Relaxed crystal structures

Zr2Ru (I4/mcm), relaxed in r2SCAN:
{"group": "I4/mcm", "cell": {"a": 6.382, "c": 5.958}, "sites": [["Zr", "8h", 0.1792, 0.6792, 0], ["Ru", "4a", 0, 0, 0.25]]}

ZrMoRu2 (Fm-3m), relaxed in r2SCAN:
{"group": "Fm-3m", "cell": {"a": 6.355}, "sites": [["Zr", "4a", 0, 0, 0], ["Mo", "4b", 0.5, 0.5, 0.5], ["Ru", "8c", 0.25, 0.25, 0.25]]}

Zr2TiRu3Sb3 (I-4m2), relaxed in r2SCAN:
{"group": "I-4m2", "cell": {"a": 4.428, "c": 18.715}, "sites": [["Ti", "2a", 0, 0, 0], ["Zr", "4e", 0, 0, 0.3338], ["Sb", "2b", 0, 0, 0.5], ["Sb", "4e", 0, 0, 0.1645], ["Ru", "4f", 0, 0.5, 0.0781], ["Ru", "2d", 0, 0.5, 0.75]]}
